Relaxed structures from a DFT study of Fe on Si's site at the perfect screw dislocation in Si (Fd-3m)

They can include metastable forms and reference structures, such as a clean host or a free molecule. Learned potentials proposed many of the starting structures, and made any amorphous part.

The defect in the perfect supercell (FeSi575, charge -2, net moment 1.1 μB), relaxed in r2SCAN:
576
Lattice="20.0042 -18.8602 0 20.0042 18.8602 0 0 0 15.3993" pbc="T T T"
Si 22.225 -15.719 0
Si 22.226 -13.361 0.002
Si 24.448 -12.577 0.004
Si 17.783 -10.215 0
Si 24.453 -10.218 0.003
Si 13.335 -9.43 -0.001
Si 20.007 -9.428 0.001
Si 26.677 -9.438 0.005
Si 13.336 -7.072 0
Si 20.013 -7.07 0.001
Si 8.886 -6.289 0
Si 15.561 -6.285 0.001
Si 22.238 -6.287 -0.001
Si 8.889 -3.932 0.001
Si 15.562 -3.928 0.002
Si 4.442 -3.147 0
Si 11.113 -3.146 0.002
Si 17.785 -3.14 0.001
Si 4.443 -0.79 0
Si 11.113 -0.788 0.004
Si 17.783 -0.782 0.004
Si 6.666 -0.005 0.002
Si 13.336 -0.001 0.006
Si 20.007 0.003 0.001
Si 6.666 2.351 0.004
Si 13.335 2.356 0.011
Si 20.002 2.362 0.004
Si 8.888 3.135 0.008
Si 15.558 3.143 0.012
Si 22.226 3.144 -0.001
Si 8.887 5.491 0.011
Si 15.552 5.499 0.019
Si 22.221 5.503 0.004
Si 11.11 6.275 0.014
Si 17.771 6.296 0.009
Si 24.446 6.285 -0.001
Si 11.105 8.632 0.024
Si 24.442 8.644 0.002
Si 17.762 8.656 0.004
Si 19.988 9.434 0.006
Si 26.667 9.427 -0.001
Si 19.984 11.792 0.003
Si 26.665 11.785 0
Si 22.212 12.572 0.003
Si 22.223 14.929 -0.001
Si 13.339 9.406 0.068
Si 32.237 -3.976 1.843
Si 18.891 -15.718 1.921
Si 18.892 -13.36 1.923
Si 25.56 -13.363 1.93
Si 14.446 -12.575 1.92
Si 21.115 -12.573 1.926
Si 14.447 -10.217 1.923
Si 21.119 -10.215 1.926
Si 27.786 -10.221 1.932
Si 16.671 -9.429 1.924
Si 23.343 -9.43 1.927
Si 9.998 -7.073 1.926
Si 16.674 -7.071 1.925
Si 23.364 -7.072 1.917
Si 30.015 -7.074 1.92
Si 12.223 -6.287 1.926
Si 18.898 -6.284 1.925
Si 25.598 -6.297 1.904
Si 32.245 -6.332 1.856
Si 5.553 -3.933 1.925
Si 12.226 -3.93 1.927
Si 18.899 -3.925 1.926
Si 25.595 -3.939 1.902
Si 27.829 -3.168 1.879
Si 34.449 -3.159 1.893
Si 7.777 -3.147 1.926
Si 14.45 -3.143 1.928
Si 21.124 -3.142 1.921
Si 1.107 -0.789 1.921
Si 7.778 -0.79 1.927
Si 14.449 -0.785 1.931
Si 21.12 -0.783 1.925
Si 27.806 -0.809 1.899
Si 34.451 -0.8 1.904
Si 30.043 -0.068 1.854
Si 3.33 -0.004 1.924
Si 10.001 -0.005 1.93
Si 16.672 0.003 1.932
Si 23.345 -0.001 1.918
Si 36.671 -0.005 1.914
Si 30.023 2.31 1.889
Si 3.332 2.354 1.925
Si 10 2.351 1.933
Si 16.668 2.361 1.938
Si 23.339 2.357 1.923
Si 36.673 2.353 1.917
Si 5.555 3.14 1.928
Si 12.222 3.138 1.937
Si 18.89 3.149 1.931
Si 25.563 3.139 1.917
Si 32.23 3.136 1.91
Si 12.22 5.494 1.943
Si 18.884 5.508 1.934
Si 25.558 5.498 1.923
Si 32.228 5.496 1.917
Si 7.778 6.282 1.934
Si 21.108 6.29 1.93
Si 27.782 6.284 1.918
Si 21.102 8.648 1.931
Si 27.779 8.642 1.923
Si 10.001 9.432 1.941
Si 16.656 9.436 1.935
Si 23.328 9.429 1.927
Si 30.002 9.429 1.923
Si 16.617 11.795 1.909
Si 23.325 11.787 1.928
Si 18.855 12.57 1.921
Si 25.551 12.57 1.926
Si 18.881 14.928 1.914
Si 21.106 15.712 1.921
Si 14.448 6.261 1.957
Si 14.452 8.607 1.972
Si 20.003 -16.504 3.846
Si 22.226 -15.718 3.85
Si 15.559 -13.36 3.845
Si 17.782 -12.572 3.848
Si 11.111 -10.218 3.846
Si 17.784 -10.214 3.849
Si 13.335 -9.431 3.847
Si 13.338 -7.073 3.85
Si 20.017 -7.07 3.847
Si 26.685 -7.074 3.848
Si 22.245 -6.287 3.843
Si 28.909 -6.293 3.846
Si 22.244 -3.929 3.841
Si 28.908 -3.937 3.827
Si 35.556 -3.931 3.83
Si 24.472 -3.15 3.829
Si 31.134 -3.167 3.778
Si 4.44 -3.147 3.849
Si 4.443 -0.789 3.849
Si 24.463 -0.792 3.837
Si 31.126 -0.808 3.812
Si 37.783 -0.788 3.84
Si 26.689 -0.012 3.826
Si 33.344 -0.007 3.828
Si 26.679 2.347 3.836
Si 33.341 2.352 3.836
Si 28.906 3.12 3.816
Si 35.563 3.142 3.841
Si 28.898 5.484 3.833
Si 24.444 6.285 3.849
Si 31.117 6.284 3.841
Si 26.665 9.427 3.849
Si 13.322 11.787 3.846
Si 22.219 14.929 3.847
Si 17.775 15.714 3.84
Si 20.002 18.859 3.845
Si 22.227 -13.359 3.851
Si 24.45 -12.574 3.853
Si 24.454 -10.216 3.853
Si 20.008 -9.428 3.85
Si 26.677 -9.432 3.855
Si 8.883 -6.289 3.851
Si 15.562 -6.285 3.851
Si 8.89 -3.932 3.851
Si 15.563 -3.927 3.852
Si 11.114 -3.146 3.852
Si 17.787 -3.139 3.853
Si 11.114 -0.788 3.855
Si 17.783 -0.78 3.858
Si 6.666 -0.003 3.852
Si 13.336 0 3.857
Si 20.007 0.005 3.852
Si 6.667 2.355 3.853
Si 13.335 2.357 3.863
Si 20.001 2.364 3.857
Si 8.889 3.141 3.857
Si 15.558 3.141 3.871
Si 22.226 3.145 3.851
Si 8.889 5.498 3.859
Si 15.555 5.496 3.886
Si 22.219 5.504 3.856
Si 11.111 6.286 3.866
Si 17.773 6.294 3.863
Si 11.11 8.643 3.867
Si 24.439 8.644 3.853
Si 17.766 8.654 3.864
Si 13.331 9.431 3.876
Si 19.991 9.434 3.859
Si 19.975 11.791 3.852
Si 26.661 11.785 3.853
Si 15.542 12.571 3.856
Si 22.205 12.571 3.851
Si 32.231 -3.932 5.724
Si 30.012 -0.001 5.735
Si 18.893 -15.715 5.771
Si 18.894 -13.357 5.773
Si 25.562 -13.359 5.779
Si 14.447 -12.572 5.769
Si 21.117 -12.572 5.775
Si 14.449 -10.214 5.772
Si 21.12 -10.214 5.776
Si 27.787 -10.215 5.783
Si 16.672 -9.428 5.774
Si 23.344 -9.429 5.778
Si 9.999 -7.074 5.774
Si 16.678 -7.07 5.774
Si 23.349 -7.071 5.774
Si 30.012 -7.069 5.781
Si 12.224 -6.288 5.775
Si 18.905 -6.285 5.774
Si 25.573 -6.288 5.774
Si 32.234 -6.289 5.812
Si 5.554 -3.932 5.773
Si 12.227 -3.93 5.777
Si 18.903 -3.927 5.774
Si 25.572 -3.93 5.762
Si 7.777 -3.146 5.775
Si 14.45 -3.142 5.778
Si 21.129 -3.143 5.769
Si 27.795 -3.147 5.753
Si 34.452 -3.143 5.756
Si 1.11 -0.786 5.771
Si 7.779 -0.788 5.776
Si 14.449 -0.784 5.782
Si 21.123 -0.785 5.773
Si 27.791 -0.79 5.758
Si 34.452 -0.785 5.758
Si 3.333 -0.001 5.774
Si 10.002 -0.001 5.779
Si 16.671 0.007 5.787
Si 23.349 -0.004 5.766
Si 36.674 0.001 5.765
Si 3.334 2.357 5.775
Si 10.002 2.358 5.782
Si 16.666 2.367 5.798
Si 23.342 2.355 5.771
Si 30.009 2.355 5.751
Si 36.675 2.359 5.767
Si 5.556 3.143 5.778
Si 12.223 3.148 5.787
Si 25.567 3.137 5.764
Si 32.231 3.143 5.759
Si 18.889 3.153 5.785
Si 12.22 5.507 5.795
Si 18.88 5.514 5.793
Si 25.56 5.496 5.771
Si 32.229 5.501 5.766
Si 7.78 6.288 5.783
Si 14.438 6.303 5.805
Si 21.106 6.293 5.784
Si 27.785 6.277 5.761
Si 27.781 8.637 5.769
Si 14.432 8.665 5.815
Si 21.098 8.652 5.788
Si 10.005 9.433 5.794
Si 16.656 9.441 5.794
Si 23.325 9.43 5.78
Si 30.003 9.428 5.771
Si 16.644 11.797 5.795
Si 23.312 11.788 5.782
Si 18.871 12.576 5.786
Si 25.543 12.57 5.778
Si 18.885 14.934 5.769
Si 21.11 15.716 5.772
Si 31.119 -3.123 7.634
Si 20.006 -16.5 7.696
Si 22.228 -15.714 7.699
Si 15.56 -13.355 7.694
Si 22.23 -13.357 7.7
Si 17.783 -12.569 7.697
Si 24.452 -12.571 7.704
Si 11.112 -10.216 7.696
Si 17.785 -10.212 7.699
Si 24.457 -10.212 7.704
Si 13.336 -9.429 7.697
Si 20.009 -9.427 7.7
Si 26.68 -9.427 7.709
Si 13.339 -7.072 7.699
Si 20.017 -7.069 7.702
Si 26.686 -7.069 7.703
Si 8.885 -6.289 7.699
Si 15.563 -6.286 7.699
Si 22.243 -6.286 7.704
Si 28.909 -6.284 7.708
Si 8.89 -3.931 7.7
Si 15.565 -3.928 7.701
Si 22.239 -3.928 7.697
Si 28.903 -3.926 7.68
Si 35.557 -3.917 7.691
Si 4.444 -3.146 7.697
Si 11.114 -3.144 7.701
Si 17.789 -3.142 7.701
Si 24.464 -3.147 7.693
Si 4.445 -0.787 7.698
Si 11.115 -0.786 7.703
Si 17.786 -0.784 7.706
Si 24.458 -0.789 7.693
Si 31.118 -0.772 7.663
Si 37.786 -0.781 7.691
Si 0.001 0.003 7.695
Si 6.668 0 7.701
Si 13.337 0.005 7.707
Si 20.009 0.003 7.7
Si 26.682 -0.005 7.688
Si 33.343 0.007 7.68
Si 6.669 2.358 7.703
Si 13.334 2.364 7.713
Si 20.004 2.362 7.705
Si 26.676 2.353 7.691
Si 33.342 2.363 7.686
Si 8.891 3.146 7.706
Si 22.229 3.143 7.699
Si 28.898 3.142 7.68
Si 35.565 3.149 7.691
Si 15.55 3.169 7.723
Si 8.892 5.505 7.71
Si 15.537 5.537 7.743
Si 22.222 5.502 7.704
Si 28.894 5.499 7.689
Si 11.111 6.299 7.72
Si 17.765 6.307 7.721
Si 24.447 6.284 7.698
Si 31.117 6.287 7.691
Si 24.442 8.643 7.702
Si 11.108 8.658 7.73
Si 17.753 8.668 7.731
Si 19.982 9.439 7.716
Si 26.668 9.424 7.697
Si 13.32 9.47 7.744
Si 19.957 11.797 7.729
Si 26.665 11.783 7.698
Si 15.535 12.586 7.729
Si 22.195 12.573 7.712
Si 22.226 14.931 7.696
Si 17.778 15.722 7.693
Si 13.309 11.829 7.811
Si 18.896 -15.71 9.621
Si 18.896 -13.353 9.622
Si 25.565 -13.355 9.629
Si 14.448 -12.57 9.62
Si 21.119 -12.569 9.625
Si 14.449 -10.213 9.622
Si 21.122 -10.211 9.626
Si 27.797 -10.206 9.635
Si 16.672 -9.427 9.624
Si 23.346 -9.427 9.628
Si 9.999 -7.074 9.623
Si 16.675 -7.07 9.625
Si 23.362 -7.069 9.631
Si 30.025 -7.042 9.641
Si 12.224 -6.287 9.624
Si 18.9 -6.285 9.626
Si 25.594 -6.29 9.64
Si 5.555 -3.932 9.623
Si 12.227 -3.93 9.625
Si 18.901 -3.928 9.626
Si 25.58 -3.932 9.619
Si 32.215 -3.882 9.558
Si 27.805 -3.151 9.619
Si 7.778 -3.145 9.624
Si 14.45 -3.143 9.626
Si 21.125 -3.143 9.623
Si 34.452 -3.126 9.613
Si 1.113 -0.784 9.62
Si 7.78 -0.787 9.625
Si 14.449 -0.785 9.629
Si 21.122 -0.784 9.624
Si 27.794 -0.792 9.613
Si 34.456 -0.773 9.607
Si 3.335 0.001 9.623
Si 10.003 0 9.627
Si 16.671 0.006 9.629
Si 23.346 -0.002 9.62
Si 30.012 0.005 9.596
Si 36.678 0.011 9.614
Si 3.336 2.36 9.624
Si 10.003 2.358 9.63
Si 16.666 2.366 9.637
Si 23.341 2.357 9.623
Si 30.008 2.36 9.606
Si 36.678 2.366 9.617
Si 5.559 3.146 9.627
Si 25.565 3.14 9.619
Si 32.23 3.148 9.612
Si 12.223 3.154 9.637
Si 18.89 3.151 9.631
Si 18.883 5.51 9.638
Si 25.56 5.498 9.623
Si 32.229 5.504 9.617
Si 7.783 6.294 9.634
Si 21.108 6.29 9.63
Si 27.784 6.282 9.619
Si 21.101 8.649 9.635
Si 27.781 8.64 9.622
Si 23.327 9.429 9.628
Si 30.004 9.428 9.622
Si 23.326 11.787 9.627
Si 25.552 12.569 9.624
Si 18.898 14.938 9.616
Si 21.119 15.717 9.618
Si 30.017 -9.403 9.659
Si 12.216 5.516 9.65
Si 14.421 6.347 9.676
Si 14.405 8.73 9.699
Si 16.639 9.472 9.661
Si 16.564 11.83 9.709
Si 18.824 12.582 9.661
Si 32.227 -6.217 9.797
Si 20.013 -18.847 11.544
Si 20.011 -16.492 11.546
Si 22.232 -15.711 11.549
Si 15.562 -13.354 11.545
Si 22.232 -13.353 11.55
Si 17.784 -12.569 11.548
Si 11.112 -10.217 11.547
Si 17.785 -10.212 11.549
Si 13.336 -9.43 11.548
Si 13.337 -7.072 11.549
Si 8.886 -6.289 11.549
Si 15.561 -6.286 11.55
Si 8.89 -3.931 11.549
Si 22.239 -3.928 11.547
Si 28.937 -3.939 11.535
Si 35.608 -3.881 11.532
Si 4.443 -3.147 11.548
Si 24.465 -3.147 11.544
Si 31.149 -3.114 11.497
Si 4.444 -0.789 11.548
Si 24.459 -0.789 11.544
Si 31.124 -0.768 11.521
Si 37.799 -0.765 11.539
Si 20.007 0.003 11.55
Si 26.683 -0.007 11.54
Si 33.347 0.014 11.531
Si 26.677 2.352 11.543
Si 33.344 2.366 11.536
Si 22.227 3.144 11.549
Si 28.901 3.135 11.539
Si 35.567 3.15 11.542
Si 28.896 5.494 11.544
Si 24.447 6.285 11.548
Si 31.117 6.286 11.544
Si 26.668 9.427 11.548
Si 26.666 11.785 11.549
Si 22.223 14.93 11.547
Si 17.812 15.745 11.533
Si 24.454 -12.57 11.553
Si 24.459 -10.211 11.554
Si 20.009 -9.427 11.551
Si 26.683 -9.426 11.558
Si 20.014 -7.069 11.55
Si 26.726 -7.066 11.571
Si 22.24 -6.286 11.551
Si 28.972 -6.301 11.6
Si 15.563 -3.928 11.551
Si 11.114 -3.145 11.55
Si 17.786 -3.141 11.55
Si 11.114 -0.787 11.552
Si 17.784 -0.783 11.553
Si 6.666 -0.004 11.55
Si 13.337 0.001 11.554
Si 6.666 2.353 11.552
Si 13.334 2.36 11.558
Si 20.003 2.362 11.554
Si 8.888 3.139 11.554
Si 15.553 3.156 11.561
Si 8.887 5.494 11.558
Si 15.544 5.518 11.575
Si 22.222 5.503 11.553
Si 11.103 6.292 11.577
Si 17.768 6.301 11.563
Si 24.443 8.643 11.551
Si 11.117 8.652 11.584
Si 17.756 8.66 11.573
Si 19.985 9.436 11.56
Si 13.292 9.547 11.631
Si 19.983 11.794 11.558
Si 15.398 12.645 11.645
Si 22.211 12.573 11.551
Si 33.019 -6.51 12.095
Si 32.381 -4.178 13.194
Si 34.466 -3.116 13.426
Fe 12.277 10.646 13.393
Si 18.897 -15.71 13.471
Si 18.896 -13.354 13.473
Si 25.549 -13.376 13.479
Si 14.448 -12.572 13.471
Si 21.119 -12.57 13.475
Si 27.759 -10.259 13.483
Si 14.448 -10.215 13.473
Si 21.121 -10.212 13.476
Si 29.961 -9.454 13.504
Si 16.672 -9.428 13.474
Si 23.344 -9.428 13.477
Si 9.999 -7.074 13.474
Si 16.674 -7.07 13.475
Si 23.355 -7.071 13.475
Si 30.194 -7.137 13.463
Si 12.223 -6.287 13.474
Si 18.899 -6.285 13.475
Si 25.583 -6.292 13.476
Si 5.554 -3.932 13.474
Si 12.226 -3.93 13.475
Si 18.899 -3.926 13.475
Si 25.584 -3.934 13.465
Si 27.813 -3.16 13.455
Si 7.777 -3.147 13.475
Si 14.449 -3.143 13.476
Si 21.124 -3.142 13.472
Si 1.109 -0.787 13.471
Si 7.778 -0.789 13.476
Si 14.448 -0.785 13.479
Si 21.12 -0.784 13.474
Si 27.799 -0.801 13.461
Si 34.461 -0.769 13.455
Si 3.331 -0.005 13.473
Si 10.001 -0.003 13.478
Si 16.671 0.004 13.478
Si 23.345 -0.002 13.47
Si 30.022 -0.015 13.455
Si 36.682 0.01 13.463
Si 30.013 2.345 13.465
Si 3.329 2.351 13.475
Si 9.999 2.354 13.48
Si 16.667 2.362 13.482
Si 23.34 2.357 13.473
Si 36.68 2.364 13.467
Si 5.55 3.131 13.477
Si 12.222 3.139 13.485
Si 18.89 3.149 13.479
Si 25.564 3.139 13.469
Si 32.231 3.143 13.464
Si 12.218 5.494 13.491
Si 18.884 5.508 13.483
Si 25.559 5.498 13.473
Si 32.229 5.5 13.469
Si 7.765 6.256 13.483
Si 14.432 6.294 13.504
Si 21.109 6.29 13.479
Si 27.783 6.282 13.47
Si 21.104 8.648 13.481
Si 27.78 8.641 13.473
Si 14.417 8.655 13.497
Si 23.329 9.429 13.476
Si 30.003 9.429 13.472
Si 16.635 9.458 13.49
Si 16.636 11.818 13.475
Si 23.326 11.787 13.476
Si 18.868 12.577 13.479
Si 25.552 12.57 13.474
Si 18.891 14.935 13.467
Si 21.113 15.715 13.473
Si 31.226 -3.323 15.205
Si 28.98 -6.331 15.34
Si 31.162 -0.911 15.316
Si 13.25 11.722 15.255
Si 20.003 -16.505 15.396
Si 15.558 -13.363 15.395
Si 17.781 -12.573 15.398
Si 11.112 -10.217 15.397
Si 26.729 -7.082 15.377
Si 28.957 -3.975 15.351
Si 22.239 -3.928 15.396
Si 35.546 -3.94 15.36
Si 24.466 -3.148 15.388
Si 24.459 -0.789 15.393
Si 37.782 -0.791 15.389
Si 26.685 -0.01 15.384
Si 33.342 -0.013 15.376
Si 26.677 2.349 15.391
Si 33.338 2.347 15.387
Si 28.901 3.135 15.386
Si 35.561 3.139 15.391
Si 28.895 5.495 15.394
Si 31.117 6.286 15.394
Si 15.472 12.558 15.373
Si 17.765 15.71 15.387
Si 20 18.857 15.395
